Relaxed structures: amorphous La0.9Ca0.1O1.45 on 4H-SiC

The learned potential PET-MAD made the insulator by melting and quenching. DFT then relaxed each cell, the stacks only partly.

A periodic stack with two interfaces, and hydrogen caps where the channel is cut (C120Ca4H24La32O64Si120), relaxed in r2SCAN:
364
Lattice="9.2284 5.328 0 -9.2284 5.328 0 0 0 46.8396" pbc="T T T"
Si 0.003 0.055 0.008
Si 1.565 2.694 0.016
Si -3.119 5.301 0.003
Si 3.06 5.334 0.038
Si 0.049 5.353 0.004
Si -1.591 7.883 0.033
Si 1.409 8.082 0.077
C 6.123 7.113 0.49
C -1.554 9.744 0.523
C -0.017 1.825 0.593
C 3.062 1.773 0.639
C -4.66 4.425 0.605
C 4.616 4.424 0.566
C -1.531 4.454 0.57
C 3.004 7.131 0.59
C 1.544 4.447 0.66
C -7.739 4.486 0.702
C -3.115 7.062 0.675
C -0.036 7.091 0.688
Si -3.08 1.778 2.458
Si -0.003 1.787 2.5
Si -4.623 4.434 2.497
Si -1.534 4.44 2.489
Si 1.539 4.44 2.529
Si 4.619 4.434 2.488
Si -7.698 4.45 2.545
Si -6.153 7.102 2.514
Si -3.084 7.094 2.533
Si -0.007 7.098 2.542
Si 3.063 7.113 2.502
Si -1.541 9.761 2.476
C -1.538 0.888 3.142
C 1.538 0.888 3.142
C -6.152 3.552 3.142
C -3.076 3.552 3.142
C 0 3.552 3.142
C 3.076 3.552 3.142
C 6.152 3.552 3.142
C -4.614 6.216 3.142
C -1.538 6.216 3.142
C 1.538 6.216 3.142
C 4.614 6.216 3.142
C 0 8.88 3.142
Si -1.538 0.888 5.036
Si 1.538 0.888 5.036
Si -6.152 3.552 5.036
Si -3.076 3.552 5.036
Si 0 3.552 5.036
Si 3.076 3.552 5.036
Si 6.152 3.552 5.036
Si -4.614 6.216 5.036
Si -1.538 6.216 5.036
Si 1.538 6.216 5.036
Si 4.614 6.216 5.036
Si 0 8.88 5.036
C -3.076 1.776 5.666
C 0 1.776 5.666
C 3.076 1.776 5.666
C -7.69 4.44 5.666
C -4.614 4.44 5.666
C -1.538 4.44 5.666
C 1.538 4.44 5.666
C 4.614 4.44 5.666
C 7.69 4.44 5.666
C -3.076 7.104 5.666
C 0 7.104 5.666
C 3.076 7.104 5.666
Si -3.076 1.776 7.554
Si 0 1.776 7.554
Si 3.076 1.776 7.554
Si -7.69 4.44 7.554
Si -4.614 4.44 7.554
Si -1.538 4.44 7.554
Si 1.538 4.44 7.554
Si 4.614 4.44 7.554
Si 7.69 4.44 7.554
Si -3.076 7.104 7.554
Si 0 7.104 7.554
Si 3.076 7.104 7.554
C 0 0 8.178
C -4.614 2.664 8.178
C -1.538 2.664 8.178
C 1.538 2.664 8.178
C 4.614 2.664 8.178
C -6.152 5.328 8.178
C -3.076 5.328 8.178
C 0 5.328 8.178
C 3.076 5.328 8.178
C 6.152 5.328 8.178
C -1.538 7.992 8.178
C 1.538 7.992 8.178
Si 0 0 10.071
Si -4.614 2.664 10.071
Si -1.538 2.664 10.071
Si 1.538 2.664 10.071
Si 4.614 2.664 10.071
Si -6.152 5.328 10.071
Si -3.076 5.328 10.071
Si 0 5.328 10.071
Si 3.076 5.328 10.071
Si 6.152 5.328 10.071
Si -1.538 7.992 10.071
Si 1.538 7.992 10.071
C -3.076 1.776 10.702
C 0 1.776 10.702
C 3.076 1.776 10.702
C -7.69 4.44 10.702
C -4.614 4.44 10.702
C -1.538 4.44 10.702
C 1.538 4.44 10.702
C 4.614 4.44 10.702
C 7.69 4.44 10.702
C -3.076 7.104 10.702
C 0 7.104 10.702
C 3.076 7.104 10.702
H -3.076 1.776 11.772
H 0 1.776 11.772
H 3.076 1.776 11.772
H -7.69 4.44 11.772
H -4.614 4.44 11.772
H -1.538 4.44 11.772
H 1.538 4.44 11.772
H 4.614 4.44 11.772
H 7.69 4.44 11.772
H -3.076 7.104 11.772
H 0 7.104 11.772
H 3.076 7.104 11.772
H -3.076 1.776 15.632
H 0 1.776 15.632
H 3.076 1.776 15.632
H -7.69 4.44 15.632
H -4.614 4.44 15.632
H -1.538 4.44 15.632
H 1.538 4.44 15.632
H 4.614 4.44 15.632
H 7.69 4.44 15.632
H -3.076 7.104 15.632
H 0 7.104 15.632
H 3.076 7.104 15.632
C -3.076 1.776 16.702
C 0 1.776 16.702
C 3.076 1.776 16.702
C -7.69 4.44 16.702
C -4.614 4.44 16.702
C -1.538 4.44 16.702
C 1.538 4.44 16.702
C 4.614 4.44 16.702
C 7.69 4.44 16.702
C -3.076 7.104 16.702
C 0 7.104 16.702
C 3.076 7.104 16.702
Si 0 0 17.333
Si -4.614 2.664 17.333
Si -1.538 2.664 17.333
Si 1.538 2.664 17.333
Si 4.614 2.664 17.333
Si -6.152 5.328 17.333
Si -3.076 5.328 17.333
Si 0 5.328 17.333
Si 3.076 5.328 17.333
Si 6.152 5.328 17.333
Si -1.538 7.992 17.333
Si 1.538 7.992 17.333
C 0 0 19.227
C -4.614 2.664 19.227
C -1.538 2.664 19.227
C 1.538 2.664 19.227
C 4.614 2.664 19.227
C -6.152 5.328 19.227
C -3.076 5.328 19.227
C 0 5.328 19.227
C 3.076 5.328 19.227
C 6.152 5.328 19.227
C -1.538 7.992 19.227
C 1.538 7.992 19.227
Si -3.076 1.776 19.85
Si 0 1.776 19.85
Si 3.076 1.776 19.85
Si -7.69 4.44 19.85
Si -4.614 4.44 19.85
Si -1.538 4.44 19.85
Si 1.538 4.44 19.85
Si 4.614 4.44 19.85
Si 7.69 4.44 19.85
Si -3.076 7.104 19.85
Si 0 7.104 19.85
Si 3.076 7.104 19.85
C -3.076 1.776 21.738
C 0 1.776 21.738
C 3.076 1.776 21.738
C -7.69 4.44 21.738
C -4.614 4.44 21.738
C -1.538 4.44 21.738
C 1.538 4.44 21.738
C 4.614 4.44 21.738
C 7.69 4.44 21.738
C -3.076 7.104 21.738
C 0 7.104 21.738
C 3.076 7.104 21.738
Si -1.538 0.888 22.369
Si 1.538 0.888 22.369
Si -6.152 3.552 22.369
Si -3.076 3.552 22.369
Si 0 3.552 22.369
Si 3.076 3.552 22.369
Si 6.152 3.552 22.369
Si -4.614 6.216 22.369
Si -1.538 6.216 22.369
Si 1.538 6.216 22.369
Si 4.614 6.216 22.369
Si 0 8.88 22.369
C -1.538 0.888 24.262
C 1.538 0.888 24.262
C -6.152 3.552 24.262
C -3.076 3.552 24.262
C 0 3.552 24.262
C 3.076 3.552 24.262
C 6.152 3.552 24.262
C -4.614 6.216 24.262
C -1.538 6.216 24.262
C 1.538 6.216 24.262
C 4.614 6.216 24.262
C 0 8.88 24.262
Si -3.066 1.774 24.905
Si 0.004 1.77 24.893
Si -4.61 4.441 24.876
Si -1.541 4.44 24.907
Si 1.537 4.435 24.901
Si 4.617 4.449 24.903
Si 7.687 4.441 24.909
Si -6.14 7.099 24.881
Si -3.072 7.107 24.88
Si 0.007 7.102 24.907
Si 3.087 7.099 24.917
Si 1.538 9.76 24.892
C -4.593 4.447 26.746
C -3.028 1.78 26.81
C 0.036 1.752 26.783
C -1.543 4.444 26.824
C 1.537 4.41 26.801
C 7.693 4.442 26.817
C 4.627 4.467 26.802
C -6.095 7.084 26.761
C -3.051 7.123 26.752
C 0.033 7.094 26.818
C 3.128 7.086 26.846
C 1.553 9.739 26.782
Si 1.598 2.603 27.382
Si -4.54 2.707 27.407
Si -1.474 2.655 27.421
Si 4.656 2.695 27.374
Si -6.133 5.295 27.365
Si 0.005 5.309 27.434
Si -3.098 5.375 27.401
Si -1.522 7.984 27.405
Si 1.591 7.969 27.445
Si 0.027 10.628 27.418
Si 3.062 5.278 27.46
Si 6.164 5.349 27.482
O 1.738 2.452 29.003
O 4.733 2.808 29.009
O -6.143 5.199 29
O -3.241 5.519 29.039
O -1.337 2.645 29.089
O -4.388 2.837 29.05
O 2.944 5.187 29.119
O -0.029 5.283 29.092
O -1.534 7.948 29.052
O 1.672 7.912 29.111
O 0.051 10.574 29.06
O 6.162 5.421 29.157
La 3.835 6.796 30.428
Ca -2.986 8.901 30.421
Ca -7.578 4.457 30.476
La -5.219 6.592 30.47
La 1.1 3.773 30.586
La -2.498 4.116 30.587
La -0.051 7.198 30.58
La -1.222 0.891 30.672
O -7.268 6.45 31.598
O -0.879 5.426 31.731
O -0.977 9.248 31.675
O 5.883 7.182 31.826
O -4.084 5.22 31.998
O 2.514 8.135 32.027
O -0.468 2.565 32.272
O 2.05 4.793 32.547
O -3.825 8.256 32.623
Ca -4.58 3.38 33.091
La 1.557 1.241 33.805
La 3.983 4.464 33.841
La -0.183 4.661 33.781
La -1.567 8.742 33.99
La -2.07 1.665 34.152
La -4.018 6.261 34.206
O -2.545 3.998 34.429
La 2.138 7.798 34.422
O -5.846 4.824 34.531
O 8.95 5.229 34.453
O -0.038 6.916 34.585
O 4.352 7.026 34.555
O 6.06 4.848 34.842
O 3.385 2.482 34.922
O 0.286 2.764 35.126
O 2.565 5.511 36.179
O -3.545 5.971 36.535
O 1.582 8.831 36.548
O -2.111 1.563 36.61
La 4.833 6.213 36.81
O -1.403 8.474 36.788
La 1.786 3.369 36.914
La -2.262 3.855 37.047
La 8.944 5.225 36.987
La -5.759 4.908 37.052
La 0.367 6.895 37.231
O 1.739 1.064 37.546
O -0.124 4.624 37.494
O -4.47 3.044 37.796
La -3.103 7.682 38.246
O 5.423 4.808 38.822
O -4.869 6.138 39.204
O -1.26 6.874 39.279
O 1.963 3.57 39.433
O 1.563 6.614 39.408
O -0.189 10.442 39.426
O -1.956 3.294 39.472
La -0.132 4.66 40.085
La -6.978 6.53 40.119
La 3.425 5.484 40.172
La 7.13 6.319 40.151
La -4.283 3.964 40.408
La 0.537 8.418 40.489
O -6.661 4.204 40.676
O 5.141 7.022 41.118
O -0.275 3.857 42.261
O 2.986 5.404 42.33
O 2.611 1.788 42.402
O 7.799 5.939 42.386
O -3.491 4.363 42.498
O -0.033 7.545 42.567
La 0.393 1.944 43.551
La -3.273 2.006 43.602
La -1.435 5.412 43.726
La 3.439 3.61 43.78
Ca -4.927 5.624 43.874
La 2.053 6.96 43.918
La -1.071 9.316 44.028
O -1.501 2.782 45.039
O 6.168 5.291 45.022
O 4.347 7.947 45.085
O -0.012 0.231 45.2
O 1.673 2.815 45.21
O -3.156 5.223 45.21
O -6.401 5.278 45.247
O 3.063 5.351 45.229
O 0.246 5.455 45.202
O -1.683 7.612 45.245
O -4.563 7.751 45.19
O 1.076 8.294 45.317
Si -1.543 2.703 46.73
Si 6.132 5.312 46.699
Si -6.225 5.323 46.833
Si -4.614 7.925 46.832
Si 4.522 8.005 46.751

A periodic stack with two interfaces, and hydrogen caps where the channel is cut (C120Ca4H24La32O64Si120), relaxed in r2SCAN:
364
Lattice="9.2284 5.328 0 -9.2284 5.328 0 0 0 46.5094" pbc="T T T"
Si 1.591 2.612 -0.003
Si 4.63 2.679 0.047
Si 4.597 7.993 -0.003
Si 6.101 5.388 0.058
Si 3.073 5.302 0.463
C 1.522 9.755 0.55
C -3.076 1.821 0.644
C 0.01 1.768 0.584
C -4.625 4.437 0.6
C -1.532 4.442 0.602
C 1.521 4.414 0.621
C 7.654 4.46 0.61
C -6.124 7.082 0.646
C -3.071 7.095 0.617
C -0.022 7.092 0.591
C 4.616 4.439 0.73
C 3.059 7.096 0.654
Si -3.067 1.793 2.512
Si 0.001 1.767 2.482
Si -4.611 4.443 2.489
Si -1.54 4.444 2.486
Si 7.689 4.446 2.495
Si -6.146 7.088 2.511
Si -3.073 7.094 2.497
Si -0.013 7.103 2.485
Si 1.53 9.768 2.468
Si 1.524 4.431 2.555
Si 4.623 4.434 2.595
Si 3.074 7.112 2.566
C -1.538 0.888 3.142
C 1.538 0.888 3.142
C -6.152 3.552 3.142
C -3.076 3.552 3.142
C 0 3.552 3.142
C 3.076 3.552 3.142
C 6.152 3.552 3.142
C -4.614 6.216 3.142
C -1.538 6.216 3.142
C 1.538 6.216 3.142
C 4.614 6.216 3.142
C 0 8.88 3.142
Si -1.538 0.888 5.036
Si 1.538 0.888 5.036
Si -6.152 3.552 5.036
Si -3.076 3.552 5.036
Si 0 3.552 5.036
Si 3.076 3.552 5.036
Si 6.152 3.552 5.036
Si -4.614 6.216 5.036
Si -1.538 6.216 5.036
Si 1.538 6.216 5.036
Si 4.614 6.216 5.036
Si 0 8.88 5.036
C -3.076 1.776 5.666
C 0 1.776 5.666
C 3.076 1.776 5.666
C -7.69 4.44 5.666
C -4.614 4.44 5.666
C -1.538 4.44 5.666
C 1.538 4.44 5.666
C 4.614 4.44 5.666
C 7.69 4.44 5.666
C -3.076 7.104 5.666
C 0 7.104 5.666
C 3.076 7.104 5.666
Si -3.076 1.776 7.554
Si 0 1.776 7.554
Si 3.076 1.776 7.554
Si -7.69 4.44 7.554
Si -4.614 4.44 7.554
Si -1.538 4.44 7.554
Si 1.538 4.44 7.554
Si 4.614 4.44 7.554
Si 7.69 4.44 7.554
Si -3.076 7.104 7.554
Si 0 7.104 7.554
Si 3.076 7.104 7.554
C 0 0 8.178
C -4.614 2.664 8.178
C -1.538 2.664 8.178
C 1.538 2.664 8.178
C 4.614 2.664 8.178
C -6.152 5.328 8.178
C -3.076 5.328 8.178
C 0 5.328 8.178
C 3.076 5.328 8.178
C 6.152 5.328 8.178
C -1.538 7.992 8.178
C 1.538 7.992 8.178
Si 0 0 10.071
Si -4.614 2.664 10.071
Si -1.538 2.664 10.071
Si 1.538 2.664 10.071
Si 4.614 2.664 10.071
Si -6.152 5.328 10.071
Si -3.076 5.328 10.071
Si 0 5.328 10.071
Si 3.076 5.328 10.071
Si 6.152 5.328 10.071
Si -1.538 7.992 10.071
Si 1.538 7.992 10.071
C -3.076 1.776 10.702
C 0 1.776 10.702
C 3.076 1.776 10.702
C -7.69 4.44 10.702
C -4.614 4.44 10.702
C -1.538 4.44 10.702
C 1.538 4.44 10.702
C 4.614 4.44 10.702
C 7.69 4.44 10.702
C -3.076 7.104 10.702
C 0 7.104 10.702
C 3.076 7.104 10.702
H -3.076 1.776 11.772
H 0 1.776 11.772
H 3.076 1.776 11.772
H -7.69 4.44 11.772
H -4.614 4.44 11.772
H -1.538 4.44 11.772
H 1.538 4.44 11.772
H 4.614 4.44 11.772
H 7.69 4.44 11.772
H -3.076 7.104 11.772
H 0 7.104 11.772
H 3.076 7.104 11.772
H -3.076 1.776 15.632
H 0 1.776 15.632
H 3.076 1.776 15.632
H -7.69 4.44 15.632
H -4.614 4.44 15.632
H -1.538 4.44 15.632
H 1.538 4.44 15.632
H 4.614 4.44 15.632
H 7.69 4.44 15.632
H -3.076 7.104 15.632
H 0 7.104 15.632
H 3.076 7.104 15.632
C -3.076 1.776 16.702
C 0 1.776 16.702
C 3.076 1.776 16.702
C -7.69 4.44 16.702
C -4.614 4.44 16.702
C -1.538 4.44 16.702
C 1.538 4.44 16.702
C 4.614 4.44 16.702
C 7.69 4.44 16.702
C -3.076 7.104 16.702
C 0 7.104 16.702
C 3.076 7.104 16.702
Si 0 0 17.333
Si -4.614 2.664 17.333
Si -1.538 2.664 17.333
Si 1.538 2.664 17.333
Si 4.614 2.664 17.333
Si -6.152 5.328 17.333
Si -3.076 5.328 17.333
Si 0 5.328 17.333
Si 3.076 5.328 17.333
Si 6.152 5.328 17.333
Si -1.538 7.992 17.333
Si 1.538 7.992 17.333
C 0 0 19.227
C -4.614 2.664 19.227
C -1.538 2.664 19.227
C 1.538 2.664 19.227
C 4.614 2.664 19.227
C -6.152 5.328 19.227
C -3.076 5.328 19.227
C 0 5.328 19.227
C 3.076 5.328 19.227
C 6.152 5.328 19.227
C -1.538 7.992 19.227
C 1.538 7.992 19.227
Si -3.076 1.776 19.85
Si 0 1.776 19.85
Si 3.076 1.776 19.85
Si -7.69 4.44 19.85
Si -4.614 4.44 19.85
Si -1.538 4.44 19.85
Si 1.538 4.44 19.85
Si 4.614 4.44 19.85
Si 7.69 4.44 19.85
Si -3.076 7.104 19.85
Si 0 7.104 19.85
Si 3.076 7.104 19.85
C -3.076 1.776 21.738
C 0 1.776 21.738
C 3.076 1.776 21.738
C -7.69 4.44 21.738
C -4.614 4.44 21.738
C -1.538 4.44 21.738
C 1.538 4.44 21.738
C 4.614 4.44 21.738
C 7.69 4.44 21.738
C -3.076 7.104 21.738
C 0 7.104 21.738
C 3.076 7.104 21.738
Si -1.538 0.888 22.369
Si 1.538 0.888 22.369
Si -6.152 3.552 22.369
Si -3.076 3.552 22.369
Si 0 3.552 22.369
Si 3.076 3.552 22.369
Si 6.152 3.552 22.369
Si -4.614 6.216 22.369
Si -1.538 6.216 22.369
Si 1.538 6.216 22.369
Si 4.614 6.216 22.369
Si 0 8.88 22.369
C -1.538 0.888 24.262
C 1.538 0.888 24.262
C -6.152 3.552 24.262
C -3.076 3.552 24.262
C 0 3.552 24.262
C 3.076 3.552 24.262
C 6.152 3.552 24.262
C -4.614 6.216 24.262
C -1.538 6.216 24.262
C 1.538 6.216 24.262
C 4.614 6.216 24.262
C 0 8.88 24.262
Si 3.075 1.788 24.819
Si -4.604 4.434 24.839
Si 1.522 9.767 24.821
Si -0.009 1.79 24.905
Si -1.522 4.44 24.917
Si 1.533 4.442 24.903
Si 4.624 4.433 24.919
Si 7.691 4.444 24.927
Si -3.064 7.104 24.886
Si 0.001 7.093 24.904
Si 3.073 7.094 24.909
Si 6.146 7.095 24.944
C 3.079 1.782 26.702
C -7.712 4.46 26.71
C -3.054 7.085 26.75
C -0.001 1.816 26.777
C -4.606 4.442 26.771
C -1.507 4.431 26.811
C 1.553 4.44 26.775
C 4.632 4.399 26.818
C 0.006 7.095 26.78
C 3.057 7.104 26.801
C -1.51 9.77 26.833
Si -6.169 5.336 26.917
C 6.128 7.096 26.873
Si 0.024 0.076 27.427
Si 1.562 2.673 27.402
Si -3.027 5.324 27.38
Si 3.088 5.298 27.418
Si -4.591 7.917 27.399
Si -1.529 7.963 27.424
Si 1.509 8.031 27.373
Si -1.542 2.665 27.5
Si 0.044 5.327 27.48
Si 6.163 5.283 27.51
Si 4.56 7.998 27.472
O 0.186 0.222 29.027
O 1.792 2.63 28.99
O -3.091 5.216 29.004
O 3.127 5.292 29.041
O -4.666 7.609 28.989
O -1.568 7.852 29.047
O 1.421 8.311 28.967
O -1.554 2.641 29.134
O -4.823 2.882 29.09
O 0.126 5.355 29.122
O 6.178 5.179 29.15
La -5.146 5.256 30.047
Ca 5.869 7.075 30.351
La 2.019 6.803 30.469
La -0.806 9.499 30.523
La 4.347 3.88 30.648
La 0.315 2.675 30.672
La -1.622 6.008 30.699
O 3.945 6.077 31.568
O -6.148 3.954 31.74
O -3.903 6.218 31.671
O 0.014 7.549 31.7
O 2.533 2.874 32.046
O 6.44 4.016 31.98
O -0.632 4.351 32.001
O 0.047 0.674 32.073
O -2.91 2.227 32.532
La -6.983 5.873 32.967
La 4.021 7.69 33.281
Ca 7.453 5.706 33.418
La -3.354 7.776 33.718
La -1.878 3.807 33.899
Ca 2.776 4.106 34.094
La 0.283 7.629 34.119
O 2.351 6.364 34.376
O -1.735 6.204 34.516
O -5.54 6.958 34.593
O 1.734 9.585 34.57
O -4.042 3.686 34.793
O -1.428 9.189 34.799
O 4.845 4.17 35.047
O -1.524 1.862 35.357
Ca -5.632 4.964 35.697
O 2.033 3.876 36.378
La 6.571 5.015 36.55
O 0.436 7.272 36.602
La 3.928 2.514 36.912
La 2.562 6.246 36.884
La 0.204 2.449 37.107
La -3.528 3.113 37.1
La -1.736 6.368 37.052
La 0.824 9.542 37.096
O -7.052 6.176 37.215
O -4.123 5.597 37.289
O 3.142 8.676 37.284
O 4.868 6.318 37.495
O -1.425 4.095 37.562
O -3.01 8.301 37.566
O 8.402 5.724 38.025
La -5.678 4.967 39.154
O 2.263 5.98 39.315
O 0.462 2.774 39.445
O -3.829 3.395 39.448
O -1.342 6.574 39.432
O 1.321 9.481 39.439
O -5.396 7.247 39.534
O 4.771 4.513 39.97
La -3.227 7.968 40.033
La -1.536 4.196 40.159
La 4.423 6.698 40.186
La 2.449 3.754 40.277
La -0.067 0.625 40.416
La 0.694 7.33 40.468
O 0.051 5.211 41.721
O -1.366 2.219 41.767
O -0.469 9.211 41.839
O -2.954 4.912 41.941
O 2.529 7.647 42
O 1.642 1.086 42.059
O 5.072 6.296 42.418
O -3.283 7.908 42.369
O 2.706 3.949 42.549
La 0.368 3.17 43.233
La -3.241 3.028 43.282
La 6.836 4.539 43.318
La -1.616 6.31 43.288
La -5.475 7.199 43.3
La 1.444 9.604 43.365
La 3.102 6.123 43.647
O -1.495 2.695 44.828
O 0.085 5.21 44.801
O -3.063 5.271 44.823
O 9.078 5.266 44.779
O -6.15 5.375 44.797
O -1.569 8.088 44.843
O 1.772 2.618 44.904
O 1.594 7.784 44.852
O 4.393 7.91 44.899
O 4.685 2.928 44.97
O 5.794 5.517 44.995
Si -6.146 5.323 46.438
Si -0.011 5.316 46.429
Si 9.182 5.322 46.414
Si -1.523 2.675 46.465
Si -3.08 5.316 46.455
Si -1.562 8.016 46.471
Si 1.506 7.954 46.469
